Relaxed point defects in Li3MgAl7BeTe8Sb4 (P1)

Each is one defect in a periodic cell, named by the atoms that it adds and removes. Nearby atoms may have rearranged, and its site needn't be the most stable one. Unless it was free, the lattice is the bulk crystal's, which may come from another functional.

Li in place of one Te atom (Al14Be2Li7Mg2Sb8Te15, charge -2, atomic moments summing to 0.3 μB), relaxed in r2SCAN+rVV10:
48
Lattice="-8.5559 0.0065 7.1359 8.5561 0.0021 7.1363 2.1398 11.4427 0.0069" pbc="T T T"
Sb 2.137 5.103 2.542
Te -0.07 8.858 2.454
Te -0.111 1.412 2.708
Te 4.249 8.835 2.685
Al -0.08 6.398 3.336
Al 2.071 2.62 3.524
Be -2.131 2.671 3.474
Al 4.33 6.293 3.496
Li -2.145 10.181 3.534
Li 2.007 10.221 3.542
Li 6.389 10.021 4.804
Te 6.399 2.635 6.018
Te -2.053 2.691 5.966
Te -6.459 2.67 6.099
Sb -4.27 6.416 6.076
Sb -0.003 6.377 6.067
Sb 8.495 6.524 6.147
Te 2.218 2.571 6.163
Sb 4.3 6.529 6.154
Te -2.119 10.112 6.318
Te 2.143 10.147 6.281
Al 2.198 5.123 6.949
Al 4.722 9.229 6.894
Al 8.095 9.267 6.879
Mg 4.42 0.688 6.989
Al -2.148 5.111 7.027
Al 6.391 5.098 6.983
Al -6.474 5.201 6.974
Li -0.007 1.305 7.119
Li 8.503 1.316 7.111
Mg -4.203 1.431 7.112
Al -4.386 8.839 7.154
Al 0.134 8.801 7.156
Li -2.14 10.185 9.029
Te 4.32 8.882 9.602
Sb -2.156 4.923 9.702
Sb 6.399 4.949 9.678
Sb 2.146 5.125 9.653
Te -0.094 1.412 9.846
Te 4.376 1.376 9.829
Te 0.013 8.821 9.818
Te -4.199 1.335 9.946
Al 4.339 6.421 10.479
Al 2.136 2.624 10.552
Al -0.062 6.277 10.62
Be -2.079 2.655 10.701
Li 2.236 10.233 10.687
Te 2.149 10.166 13.423

Li in place of one Te atom (Al14Be2Li7Mg2Sb8Te15, charge -4, atomic moments summing to 0.3 μB), loosely relaxed in r2SCAN+rVV10:
48
Lattice="-8.5559 0.0065 7.1359 8.5561 0.0021 7.1363 2.1398 11.4427 0.0069" pbc="T T T"
Te -0.05 8.848 2.49
Sb 2.146 5.098 2.554
Te 4.24 8.823 2.617
Te -0.117 1.412 2.71
Al -0.064 6.413 3.377
Al 2.077 2.614 3.521
Be -2.133 2.7 3.486
Al 4.326 6.309 3.537
Li -2.137 10.182 3.499
Li 2.035 10.202 3.598
Li 6.305 10.12 4.625
Te 6.372 2.645 6.016
Te -2.036 2.726 5.985
Te -6.465 2.612 6.113
Sb -4.298 6.394 6.107
Sb 0.019 6.391 6.086
Te 2.221 2.547 6.157
Sb 4.303 6.556 6.192
Sb 8.501 6.582 6.179
Te -2.087 10.072 6.282
Te 2.421 10.155 6.317
Mg 4.395 0.591 6.948
Al 2.217 5.102 6.934
Al 7.719 9.36 6.873
Mg -4.183 1.376 7.046
Al 6.413 5.114 6.958
Al -6.526 5.164 6.977
Al 5.069 9.231 6.995
Li 0.007 1.293 7.114
Li 8.449 1.278 7.094
Al -2.138 5.158 7.062
Al -4.483 8.892 7.062
Al 0.289 8.872 7.073
Li -2.13 10.141 8.953
Sb -2.157 4.932 9.733
Sb 6.413 4.967 9.677
Sb 2.136 5.112 9.655
Te 0.027 8.804 9.746
Te 4.289 8.856 9.693
Te -4.2 1.321 9.886
Te -0.096 1.403 9.851
Te 4.376 1.403 9.855
Al 4.331 6.398 10.53
Al 2.138 2.622 10.576
Be -2.079 2.657 10.709
Al -0.052 6.287 10.659
Li 2.185 10.208 10.742
Te 1.941 10.137 13.449

Li in place of one Sb atom (Al14Be2Li7Mg2Sb7Te16, charge +2), relaxed in r2SCAN+rVV10:
48
Lattice="-8.5559 0.0065 7.1359 8.5561 0.0021 7.1363 2.1398 11.4427 0.0069" pbc="T T T"
Sb 2.42 5.234 2.505
Te -0.003 8.959 2.477
Te 4.312 8.797 2.564
Te -0.056 1.508 2.74
Sb -2.161 5.089 2.666
Al 4.905 6.31 3.337
Al 0.139 6.491 3.272
Li -2.165 10.254 3.418
Li 2.168 10.266 3.446
Be -2.075 2.718 3.467
Al 2.102 2.79 3.469
Al -2.202 5.172 5.632
Te -2.049 2.617 6.02
Sb 0.052 6.449 5.958
Sb 4.301 6.368 6.023
Sb -4.428 6.471 5.953
Te 2.091 2.646 6.116
Te -6.519 2.651 6.115
Te 6.386 10.17 6.113
Te 6.506 2.636 6.208
Te -2.166 10.136 6.172
Te 2.073 10.128 6.189
Mg -4.278 1.35 7.039
Al -6.457 5.13 6.986
Al 2.12 5.127 6.966
Al 4.234 8.838 7.016
Al 8.542 8.847 7.016
Li 0.032 1.211 7.111
Al 6.381 5.141 7.101
Al -0.035 8.835 7.115
Al -4.318 8.861 7.107
Li 8.561 1.224 7.223
Mg 4.292 1.329 7.173
Li -1.73 3.616 8.665
Sb 1.792 5.207 9.629
Te 4.244 8.937 9.614
Te -0.095 8.788 9.707
Te -0.144 1.529 9.829
Te -4.12 1.654 9.835
Te 4.359 1.521 9.935
Al 4.075 6.471 10.409
Al -0.697 6.321 10.504
Li -2.159 10.357 10.458
Al 2.11 2.765 10.609
Li 2.063 10.201 10.568
Be -2.101 2.113 11.064
Sb -0.082 6.375 13.18
Te 2.13 10.165 13.312

Li in place of one Sb atom (Al14Be2Li7Mg2Sb7Te16, charge +4), relaxed in r2SCAN+rVV10:
48
Lattice="-8.5559 0.0065 7.1359 8.5561 0.0021 7.1363 2.1398 11.4427 0.0069" pbc="T T T"
Sb 2.153 5.135 2.457
Te -0.001 8.987 2.54
Te 4.315 8.995 2.484
Te -0.057 1.504 2.699
Al 0 6.504 3.259
Be -2.074 2.696 3.433
Li -2.177 10.262 3.433
Li 2.141 10.342 3.445
Al 2.089 2.712 3.517
Al 3.817 6.771 3.573
Al -2.174 5.067 5.598
Sb 0.032 6.409 5.949
Te -2.033 2.523 5.955
Sb -4.364 6.414 5.958
Te -6.552 2.627 6.147
Te 2.097 2.621 6.135
Sb 4.293 6.399 6.126
Sb 8.518 6.403 6.15
Te 6.518 2.535 6.206
Te -2.166 10.112 6.167
Te 2.113 10.1 6.158
Te 6.383 10.146 6.171
Al -6.414 5.112 6.94
Al 2.108 5.111 6.907
Mg -4.292 1.319 6.998
Al 6.401 5.025 6.964
Al -4.344 8.844 7.009
Al -0.006 8.819 7.029
Li 0.042 1.167 7.102
Al 4.238 8.873 7.111
Al 8.555 8.896 7.097
Li 8.578 1.122 7.215
Mg 4.278 1.3 7.207
Li -1.916 3.36 8.576
Sb 2.111 5.097 9.571
Te -0.21 8.886 9.636
Sb 6.407 5.059 9.699
Te 4.204 8.972 9.689
Te -0.113 1.573 9.798
Te -4.106 1.698 9.804
Te 4.38 1.482 9.946
Al 4.244 6.484 10.406
Li 1.991 10.288 10.476
Li -2.183 10.47 10.609
Al 2.153 2.687 10.67
Al 0.455 6.714 10.735
Be -2.074 2.031 11.061
Te 2.103 10.118 13.219

Li in place of one Sb atom (Al14Be2Li7Mg2Sb7Te16, charge -2), loosely relaxed in r2SCAN+rVV10:
48
Lattice="-8.5559 0.0065 7.1359 8.5561 0.0021 7.1363 2.1398 11.4427 0.0069" pbc="T T T"
Sb 2.253 5.107 2.525
Te -0.102 1.447 2.648
Te 4.449 8.729 2.622
Te 0.194 8.757 2.577
Al -0.102 6.196 3.33
Al 2.107 2.624 3.465
Be -2.121 2.724 3.495
Al 4.606 6.157 3.488
Li -1.966 10.162 3.453
Li 2.314 10.333 3.454
Li 2.291 7.582 4.329
Te 6.166 3.233 5.892
Te -2.07 2.561 5.959
Sb 0.149 6.254 6.046
Te 1.987 2.529 6.127
Te -6.507 2.673 6.11
Al 4.835 5.906 6.076
Sb -4.247 6.348 6.096
Sb 8.311 6.364 6.125
Te 2.479 9.753 6.216
Te -1.951 10.071 6.25
Te 6.648 10.174 6.312
Al -2.067 5.021 6.914
Al 2.49 5.087 6.926
Li 8.23 1.674 7.045
Al -6.527 5.228 6.963
Al 8.828 8.775 7.037
Mg -4.258 1.36 7.105
Mg 4.387 1.473 7.052
Al 4.772 8.308 7.147
Al 0.211 8.675 7.121
Al -4.161 8.786 7.134
Li -0.069 1.05 7.169
Sb -1.944 4.892 9.528
Sb 6.423 4.9 9.496
Sb 2.236 5.1 9.644
Te 0.132 8.803 9.718
Te 4.454 8.767 9.737
Te -0.111 1.348 9.927
Te -4.189 1.39 9.879
Te 4.374 1.394 9.869
Al 2.109 2.633 10.569
Be -2.131 2.711 10.634
Al 0.068 6.302 10.593
Al 4.475 6.261 10.559
Li 2.31 10.15 10.665
Li -1.998 10.179 10.693
Te 2.35 10.25 13.44

Li in place of one Sb atom (Al14Be2Li7Mg2Sb7Te16, charge -4), relaxed in r2SCAN+rVV10:
48
Lattice="-8.5559 0.0065 7.1359 8.5561 0.0021 7.1363 2.1398 11.4427 0.0069" pbc="T T T"
Te 0.019 8.812 2.524
Te -0.206 1.417 2.639
Sb 2.264 5.197 2.598
Te 4.26 8.866 2.608
Al 1.985 2.668 3.366
Be -2.177 2.784 3.407
Al -0.082 6.273 3.362
Li 2.113 10.241 3.527
Al 4.39 6.625 4.358
Li 4.294 3.94 4.816
Te -2.073 2.748 5.924
Te 2.119 2.736 6.022
Te 6.449 2.784 5.963
Te -6.473 2.705 6.062
Sb 0.128 6.326 6.072
Sb 8.405 6.333 6.085
Sb -4.252 6.406 6.091
Te -2.121 10.148 6.187
Te 6.408 10.084 6.206
Te 2.227 10.104 6.255
Al 2.945 5.793 6.585
Al 5.695 5.676 6.755
Al 4.273 8.081 6.785
Li -0.008 1.311 7.047
Mg 4.329 1.324 6.982
Mg -4.206 1.418 7.029
Al 0.097 8.793 7.019
Al 8.578 8.799 7.025
Li 8.465 1.339 7.052
Al -6.467 5.228 7.052
Al -2.083 5.176 7.095
Al -4.291 8.835 7.159
Sb 6.354 5.018 9.518
Sb 2.177 5.186 9.46
Te 4.282 8.799 9.53
Te -0.023 8.825 9.654
Te 4.323 1.444 9.823
Te -4.221 1.462 9.816
Te -0.105 1.457 9.804
Sb -2.274 5.093 9.78
Al 2.088 2.775 10.498
Al -0.009 6.292 10.511
Al 4.314 6.375 10.531
Li 2.185 10.19 10.51
Li 6.373 10.164 10.505
Be -2.072 2.76 10.618
Li -2.136 10.237 10.593
Te 2.166 10.159 13.32

Li in place of one Sb atom (Al14Be2Li7Mg2Sb7Te16, charge +1, atomic moments summing to 0.4 μB), relaxed in r2SCAN+rVV10:
48
Lattice="-8.5559 0.0065 7.1359 8.5561 0.0021 7.1363 2.1398 11.4427 0.0069" pbc="T T T"
Sb 2.419 5.234 2.494
Te -0.009 8.913 2.45
Te 4.266 8.856 2.561
Sb -2.103 5.066 2.68
Te -0.039 1.477 2.75
Al 4.868 6.329 3.324
Al 0.169 6.45 3.281
Li -2.152 10.227 3.416
Be -2.055 2.701 3.468
Al 2.109 2.792 3.465
Li 2.125 10.247 3.47
Al -2.202 5.232 5.608
Te -2.054 2.666 6.031
Sb 4.27 6.379 6.044
Sb -4.439 6.495 5.966
Sb 0.073 6.455 5.968
Te -6.51 2.654 6.116
Te 2.093 2.663 6.117
Te 6.37 10.167 6.125
Te 6.495 2.672 6.201
Te -2.165 10.156 6.18
Te 2.064 10.155 6.223
Al 2.132 5.136 7.026
Al -6.489 5.151 6.97
Al 4.214 8.835 7.043
Al 8.539 8.815 6.98
Li 0.014 1.252 7.116
Mg -4.262 1.376 7.056
Al 6.374 5.191 7.114
Al -0.042 8.831 7.133
Al -4.334 8.888 7.111
Li 8.545 1.241 7.215
Mg 4.294 1.335 7.165
Li -1.604 3.757 8.695
Te 4.242 8.915 9.639
Sb 1.842 5.222 9.672
Te -0.138 8.69 9.711
Te -0.121 1.505 9.842
Te 4.378 1.491 9.932
Te -4.106 1.645 9.852
Al -0.784 6.14 10.373
Al 4.13 6.416 10.411
Li 2.014 10.146 10.542
Li -2.152 10.331 10.463
Al 2.136 2.768 10.6
Be -2.073 2.169 11.047
Sb -0.107 6.359 13.096
Te 2.111 10.183 13.293

Li in place of one Sb atom (Al14Be2Li7Mg2Sb7Te16, charge +3, atomic moments summing to 0.3 μB), relaxed in r2SCAN+rVV10:
48
Lattice="-8.5559 0.0065 7.1359 8.5561 0.0021 7.1363 2.1398 11.4427 0.0069" pbc="T T T"
Sb 2.256 5.158 2.465
Te 4.291 8.88 2.524
Te -0.006 8.968 2.484
Sb -2.145 5.077 2.639
Te -0.078 1.485 2.734
Al 0.077 6.508 3.276
Al 4.378 6.459 3.424
Li -2.168 10.255 3.414
Be -2.083 2.705 3.471
Al 2.081 2.724 3.487
Li 2.132 10.282 3.462
Al -2.178 5.138 5.621
Te -2.047 2.59 6.009
Sb 0.061 6.442 5.958
Sb -4.395 6.454 5.956
Te -6.533 2.628 6.122
Te 2.09 2.626 6.119
Sb 4.308 6.383 6.087
Te 6.393 10.167 6.125
Te 6.507 2.599 6.216
Te -2.159 10.126 6.164
Te 2.096 10.136 6.18
Al -6.43 5.109 6.941
Al 2.124 5.109 6.924
Mg -4.282 1.333 7.026
Al 4.241 8.87 7.043
Al 8.559 8.878 7.029
Li 0.025 1.21 7.117
Al 6.4 5.089 7.062
Al -0.013 8.838 7.077
Al -4.325 8.862 7.056
Li 8.56 1.189 7.231
Mg 4.285 1.319 7.191
Li -1.885 3.565 8.667
Sb 1.996 5.149 9.59
Te 4.228 8.961 9.633
Te -0.116 8.852 9.678
Te -0.149 1.569 9.815
Te -4.123 1.657 9.828
Te 4.369 1.497 9.943
Al 4.174 6.495 10.416
Li 2.053 10.263 10.537
Li -2.179 10.381 10.52
Al 2.128 2.718 10.63
Al -0.141 6.432 10.571
Be -2.101 2.089 11.072
Sb -0.058 6.388 13.23
Te 2.129 10.164 13.27

Li in place of one Sb atom (Al14Be2Li7Mg2Sb7Te16, charge -1, atomic moments summing to 0.4 μB), relaxed in r2SCAN+rVV10:
48
Lattice="-8.5559 0.0065 7.1359 8.5561 0.0021 7.1363 2.1398 11.4427 0.0069" pbc="T T T"
Te -0.122 1.479 2.6
Sb 2.221 5.113 2.569
Te 0.126 8.79 2.583
Te 4.418 8.64 2.733
Al -0.151 6.22 3.281
Al 2.101 2.607 3.429
Be -2.164 2.752 3.358
Li 2.32 10.374 3.408
Li -2.015 10.192 3.528
Al 4.538 6.063 3.77
Li 2.147 7.715 4.274
Te -2.055 2.623 5.872
Te 6.304 3.074 5.916
Sb 0.153 6.242 6.028
Te 2.062 2.57 6.087
Te -6.482 2.667 6.059
Sb -4.256 6.33 6.11
Sb 8.342 6.355 6.088
Te 2.48 9.746 6.214
Te -1.989 10.051 6.303
Te 6.624 10.15 6.27
Al 5.389 5.828 6.532
Al 2.62 5.133 6.776
Mg 4.417 1.421 7.027
Li 8.339 1.5 6.996
Al -2.081 5.018 6.964
Al -6.515 5.17 6.995
Li -0.054 1.109 7.104
Mg -4.216 1.379 7.054
Al 0.204 8.677 7.108
Al 8.769 8.782 7.056
Al 4.764 8.338 7.204
Al -4.17 8.73 7.225
Sb 6.297 4.996 9.407
Sb 2.226 5.139 9.544
Sb -2.027 4.884 9.613
Te 0.098 8.802 9.711
Te -4.186 1.399 9.833
Te 4.368 1.39 9.833
Te 4.396 8.856 9.779
Te -0.091 1.36 9.868
Al 2.119 2.664 10.502
Al 0.036 6.298 10.523
Be -2.1 2.661 10.637
Al 4.374 6.357 10.571
Li -2.043 10.194 10.64
Li 2.239 10.189 10.696
Te 2.344 10.173 13.475

Li in place of one Sb atom (Al14Be2Li7Mg2Sb7Te16, charge -3, atomic moments summing to 0.3 μB), loosely relaxed in r2SCAN+rVV10:
48
Lattice="-8.5559 0.0065 7.1359 8.5561 0.0021 7.1363 2.1398 11.4427 0.0069" pbc="T T T"
Sb 2.268 5.125 2.535
Te -0.067 1.469 2.646
Te 0.151 8.748 2.59
Te 4.41 8.714 2.651
Al -0.089 6.182 3.368
Li -2.031 10.152 3.421
Li 2.274 10.342 3.419
Al 2.15 2.641 3.459
Be -2.1 2.755 3.453
Al 4.596 6.143 3.665
Li 2.315 7.646 4.48
Te -2.047 2.627 5.927
Te 6.395 2.918 5.892
Te 2.094 2.624 6.113
Te -6.469 2.665 6.088
Sb -4.243 6.339 6.106
Sb 0.197 6.27 6.084
Sb 8.217 6.287 6.127
Al 5.095 5.952 6.229
Te 2.316 9.963 6.225
Te -2.037 10.073 6.237
Te 6.545 10.144 6.306
Al 2.682 5.23 6.889
Mg 4.447 1.423 7.017
Li 8.366 1.452 7.031
Al -2.047 5.068 6.955
Al -6.548 5.229 6.964
Li -0.018 1.213 7.101
Mg -4.214 1.374 7.069
Al 4.525 8.342 7.056
Al 0.143 8.722 7.103
Al 8.688 8.717 7.051
Al -4.219 8.76 7.168
Sb 6.416 4.945 9.472
Sb -1.997 4.856 9.575
Sb 2.236 5.116 9.626
Te 0.079 8.786 9.713
Te 4.371 8.793 9.704
Te -0.033 1.323 9.837
Te -4.166 1.372 9.842
Te 4.411 1.398 9.849
Al 2.145 2.642 10.542
Be -2.053 2.616 10.632
Al 0.034 6.268 10.585
Al 4.456 6.296 10.561
Li 2.254 10.145 10.665
Li -2.037 10.181 10.689
Te 2.255 10.151 13.439

Mg in place of one Te atom (Al14Be2Li6Mg3Sb8Te15, charge +2), relaxed in r2SCAN+rVV10:
48
Lattice="-8.5559 0.0065 7.1359 8.5561 0.0021 7.1363 2.1398 11.4427 0.0069" pbc="T T T"
Sb 2.24 5.133 2.375
Te 0.012 8.82 2.54
Te 0.075 1.363 2.598
Mg 2.574 9.893 2.853
Al 4.413 6.616 2.964
Al 0.026 6.251 3.298
Be -2.098 2.698 3.368
Al 2.289 2.661 3.41
Li -2.276 10.085 3.557
Li -1.865 0.143 4.366
Sb 4.402 6.441 5.76
Te -1.997 2.566 5.85
Te 6.56 2.651 5.879
Te 2.253 10.048 5.914
Te -6.411 2.576 5.989
Te 2.167 2.639 6.046
Sb -4.157 6.305 6.015
Sb 0.06 6.304 5.972
Te 6.533 10.111 6.069
Te -2.166 9.986 6.377
Al -6.348 5.068 6.844
Al 6.464 5.095 6.83
Al 2.299 5.171 6.825
Al -2.041 4.997 6.927
Mg 4.434 1.347 7
Li 8.566 1.256 7.011
Al 0.123 8.738 7.004
Al 8.649 8.748 7.011
Al 4.396 8.775 6.974
Li 0.061 1.21 7.053
Mg -4.183 1.332 7.052
Al -4.18 8.46 7.613
Sb 6.461 4.961 9.529
Sb 2.281 5.081 9.524
Sb -2.089 4.962 9.574
Te 0.1 8.817 9.619
Te 4.244 8.832 9.568
Te 4.468 1.313 9.806
Te -4.097 1.362 9.819
Te -0.046 1.375 9.756
Al 0.062 6.295 10.364
Al 4.41 6.36 10.443
Li -2.132 10.089 10.404
Al 2.168 2.595 10.469
Be -2.047 2.666 10.564
Li 2.197 10.25 10.78
Sb 0.074 6.344 13.067
Te 2.386 9.974 13.657

Mg in place of one Te atom (Al14Be2Li6Mg3Sb8Te15, charge +4), relaxed in r2SCAN+rVV10:
48
Lattice="-8.5559 0.0065 7.1359 8.5561 0.0021 7.1363 2.1398 11.4427 0.0069" pbc="T T T"
Sb 2.131 5.153 2.448
Te 0.308 8.881 2.557
Te -0.004 1.372 2.651
Al -0.153 6.355 3.269
Al 2.165 2.611 3.411
Be -1.988 2.683 3.374
Al 4.47 5.79 3.459
Li 0.445 11.398 4.277
Mg 2.198 7.862 4.483
Te 6.607 2.684 5.845
Te -1.961 2.691 5.854
Al -4.146 8.947 5.906
Te -6.38 2.712 6.03
Te 2.2 2.668 6.046
Sb -4.14 6.344 5.962
Sb 0.046 6.402 5.995
Sb 4.401 6.466 6.068
Te -1.886 10.281 6.052
Te 2.266 10.093 6.232
Te 6.576 10.174 6.286
Al -2.058 5.057 6.947
Al 2.213 5.132 6.916
Al 6.586 5.058 6.884
Al -6.331 5.191 6.889
Al 8.81 8.842 7.028
Li 0.063 1.421 7.101
Mg -4.141 1.521 7.073
Mg 4.481 1.474 7.075
Li 8.623 1.499 7.141
Al 0.059 8.799 7.143
Al 4.46 8.909 7.22
Sb 6.437 4.905 9.524
Sb -1.923 4.833 9.587
Sb 2.156 5.066 9.559
Te -0.248 8.858 9.701
Te 0.001 1.303 9.76
Te -4.131 1.428 9.825
Te 4.477 1.418 9.836
Te 4.194 8.776 9.833
Li 6.475 10.16 10.341
Al 4.353 6.201 10.423
Be -1.981 2.551 10.538
Al 2.153 2.582 10.511
Al 0.042 6.376 10.456
Li 1.939 10.21 10.642
Li -2.357 10.302 10.647
Sb 0.094 6.444 13.124
Te 2.279 10.337 13.382

Mg in place of one Te atom (Al14Be2Li6Mg3Sb8Te15, charge -2), loosely relaxed in r2SCAN+rVV10:
48
Lattice="-8.5559 0.0065 7.1359 8.5561 0.0021 7.1363 2.1398 11.4427 0.0069" pbc="T T T"
Sb 2.305 5.068 2.421
Te 0.314 8.795 2.501
Te -0.076 1.29 2.629
Al 4.354 6.882 2.908
Al 2.18 2.579 3.31
Al 0.089 6.246 3.286
Mg 3.127 9.759 3.267
Be -2.035 2.69 3.369
Li 0.27 11.31 4.348
Sb 4.381 6.347 5.791
Te -2 2.676 5.859
Te 6.56 2.653 5.869
Te -1.885 10.18 5.918
Te -6.381 2.625 6.034
Te 2.166 2.616 5.995
Sb 0.065 6.336 5.984
Sb -4.153 6.599 6.045
Te 6.527 10.052 6.117
Te 2.251 10.113 6.178
Mg 4.425 1.308 6.946
Al -2.138 5.124 6.936
Al 2.279 5.145 6.87
Al 6.45 5.094 6.907
Al -6.235 5.174 6.873
Li 8.558 1.194 7.011
Mg -4.117 1.298 7.002
Al 4.377 8.684 6.999
Al 0.073 8.8 6.998
Al 8.777 8.799 6.968
Li 0.032 1.322 7.09
Al -3.97 8.814 8.014
Sb 2.175 5.044 9.544
Sb -2.225 4.942 9.603
Sb 6.491 4.948 9.573
Te 4.229 8.727 9.589
Te -0.203 8.773 9.618
Te 4.435 1.378 9.748
Te -4.123 1.299 9.794
Te -0.073 1.316 9.791
Li -2.572 10.012 10.289
Li 6.467 10.026 10.283
Al -0.071 6.238 10.398
Al 2.123 2.572 10.505
Be -2.087 2.662 10.522
Al 4.365 6.236 10.53
Li 2.056 10.097 10.667
Sb 0.077 6.33 13.112
Te 2.376 10.032 13.417

Mg in place of one Te atom (Al14Be2Li6Mg3Sb8Te15, charge -4), loosely relaxed in r2SCAN+rVV10:
48
Lattice="-8.5559 0.0065 7.1359 8.5561 0.0021 7.1363 2.1398 11.4427 0.0069" pbc="T T T"
Te 4.239 8.82 2.533
Sb 2.154 5.104 2.564
Te 0.009 8.827 2.604
Te -0.112 1.418 2.704
Al -0.065 6.374 3.401
Al 2.084 2.619 3.512
Be -2.126 2.71 3.484
Al 4.331 6.334 3.539
Li -2.132 10.178 3.468
Li 2.104 10.216 3.625
Mg 6.344 10.057 4.706
Te 6.343 2.623 6.001
Te -2.021 2.739 5.974
Te 2.23 2.541 6.149
Te -6.5 2.63 6.103
Sb -4.298 6.373 6.1
Sb 0.026 6.373 6.089
Sb 4.311 6.576 6.201
Sb 8.492 6.572 6.184
Te -2.093 10.084 6.253
Te 2.495 10.163 6.324
Al 2.234 5.095 6.922
Al 6.401 5.091 6.934
Mg 4.375 0.544 6.997
Mg -4.195 1.395 6.973
Al -6.524 5.172 6.99
Al -4.522 8.903 6.979
Al 0.318 8.887 6.997
Al 7.72 9.304 7.018
Li 0.013 1.3 7.107
Li 8.43 1.284 7.092
Al -2.134 5.163 7.073
Al 5.103 9.247 7.103
Li -2.132 10.158 8.916
Sb 2.129 5.117 9.644
Sb -2.154 4.945 9.742
Sb 6.413 4.964 9.653
Te 0.034 8.805 9.67
Te -4.202 1.38 9.801
Te -0.104 1.403 9.841
Te 4.252 8.841 9.784
Te 4.37 1.417 9.88
Al 4.329 6.365 10.539
Al 2.12 2.634 10.571
Al -0.05 6.314 10.649
Be -2.089 2.661 10.694
Li 2.134 10.219 10.76
Te 1.844 10.142 13.451

Mg in place of one Te atom (Al14Be2Li6Mg3Sb8Te15, charge +1, atomic moments summing to 0.3 μB), relaxed in r2SCAN+rVV10:
48
Lattice="-8.5559 0.0065 7.1359 8.5561 0.0021 7.1363 2.1398 11.4427 0.0069" pbc="T T T"
Sb 2.254 5.11 2.383
Te 0.122 8.862 2.534
Te 0.014 1.436 2.571
Mg 2.745 10.037 2.827
Al 4.478 6.548 2.877
Al 0.058 6.289 3.292
Be -2.083 2.723 3.357
Al 2.265 2.654 3.395
Li -2.245 10.06 3.526
Li -1.833 0.14 4.348
Sb 4.406 6.426 5.712
Te -2.013 2.582 5.847
Te 6.558 2.647 5.892
Te -6.402 2.594 5.995
Te 2.162 2.643 6.042
Sb 0.065 6.319 5.973
Te 2.236 10.074 5.962
Te 6.513 10.096 6.045
Sb -4.147 6.406 6.076
Te -2.186 9.99 6.373
Al -6.319 5.093 6.848
Al 6.45 5.102 6.842
Al 2.312 5.184 6.821
Al -2.053 5.016 6.928
Al 4.38 8.753 6.95
Li 8.573 1.207 6.975
Mg 4.425 1.324 6.987
Al 0.097 8.76 7.015
Al 8.665 8.768 6.994
Li 0.048 1.235 7.07
Mg -4.181 1.31 7.052
Al -4.196 8.52 7.873
Sb 2.287 5.084 9.534
Te 4.244 8.81 9.55
Sb -2.045 4.863 9.573
Sb 6.465 4.999 9.55
Te -0.003 8.808 9.637
Te -4.113 1.338 9.826
Te -0.022 1.306 9.784
Te 4.47 1.324 9.799
Li -2.362 10.046 10.32
Al 0.047 6.275 10.373
Al 2.167 2.589 10.474
Al 4.406 6.359 10.504
Be -2.026 2.604 10.566
Li 2.167 10.164 10.755
Sb 0.071 6.338 13.078
Te 2.384 9.95 13.581

Mg in place of one Te atom (Al14Be2Li6Mg3Sb8Te15, charge +3, atomic moments summing to 0.3 μB), relaxed in r2SCAN+rVV10:
48
Lattice="-8.5559 0.0065 7.1359 8.5561 0.0021 7.1363 2.1398 11.4427 0.0069" pbc="T T T"
Sb 2.207 5.12 2.484
Te 0.214 8.856 2.523
Te -0.015 1.348 2.68
Al -0.063 6.299 3.263
Al 4.465 6.307 3.342
Al 2.162 2.609 3.427
Be -1.99 2.677 3.412
Mg 2.419 8.115 4.153
Li 0.429 11.361 4.29
Al -4.152 8.926 5.834
Te -1.973 2.695 5.893
Te 6.602 2.662 5.876
Sb -4.124 6.329 5.99
Sb 0.113 6.389 5.969
Te 2.184 2.637 6.067
Te -6.382 2.707 6.056
Sb 4.423 6.381 6.08
Te -1.883 10.266 6.062
Te 2.284 10.066 6.237
Te 6.546 10.141 6.275
Al 6.576 5.043 6.924
Al 2.243 5.112 6.928
Al -6.325 5.192 6.941
Al -1.994 5.093 6.973
Al 8.788 8.821 6.996
Li 0.052 1.376 7.103
Mg 4.469 1.443 7.079
Mg -4.145 1.51 7.105
Al 0.081 8.763 7.121
Li 8.625 1.464 7.16
Al 4.46 8.796 7.213
Sb -2.044 4.907 9.625
Sb 6.462 4.903 9.567
Sb 2.158 5.061 9.577
Te -0.224 8.837 9.686
Te -0.052 1.37 9.771
Te 4.457 1.419 9.849
Te -4.146 1.385 9.857
Te 4.173 8.759 9.851
Li 6.431 10.167 10.349
Al 2.134 2.591 10.534
Al 4.359 6.178 10.456
Al 0.014 6.336 10.452
Be -2.048 2.616 10.566
Li -2.385 10.216 10.622
Li 1.928 10.249 10.607
Sb 0.096 6.41 13.128
Te 2.267 10.315 13.354

Mg in place of one Te atom (Al14Be2Li6Mg3Sb8Te15, charge -1, atomic moments summing to 0.3 μB), loosely relaxed in r2SCAN+rVV10:
48
Lattice="-8.5559 0.0065 7.1359 8.5561 0.0021 7.1363 2.1398 11.4427 0.0069" pbc="T T T"
Sb 2.277 5.055 2.436
Te 0.245 8.789 2.477
Te -0.041 1.263 2.635
Al 4.299 6.825 3.059
Mg 2.997 9.579 3.108
Al 2.185 2.571 3.347
Al 0.071 6.235 3.297
Be -2.038 2.677 3.383
Li 0.275 11.36 4.367
Te 6.569 2.64 5.883
Te -1.983 2.668 5.872
Sb 4.394 6.313 5.857
Te -1.869 10.182 5.947
Te -6.37 2.633 6.043
Te 2.167 2.609 6.023
Sb 0.078 6.321 5.991
Sb -4.141 6.57 6.087
Te 6.514 10.045 6.067
Te 2.302 10.059 6.076
Al 2.278 5.129 6.904
Al 6.472 5.065 6.929
Al -6.255 5.169 6.895
Al 8.746 8.79 6.938
Li 8.573 1.208 7.019
Mg -4.11 1.325 7.027
Mg 4.431 1.295 6.955
Al -2.106 5.11 6.959
Al 4.405 8.673 7.01
Al 0.124 8.785 6.976
Li 0.044 1.265 7.069
Al -3.989 8.908 7.787
Sb -2.233 4.985 9.622
Sb 6.468 4.952 9.603
Sb 2.197 5.078 9.587
Te -0.144 8.795 9.592
Te 4.232 8.782 9.599
Te -4.129 1.297 9.813
Te -0.077 1.374 9.773
Te 4.439 1.381 9.762
Li -2.553 9.971 10.211
Li 6.442 10.08 10.335
Al -0.058 6.266 10.398
Al 2.131 2.592 10.516
Be -2.095 2.687 10.541
Al 4.376 6.307 10.546
Li 2.056 10.166 10.627
Sb 0.074 6.324 13.11
Te 2.334 10.055 13.368
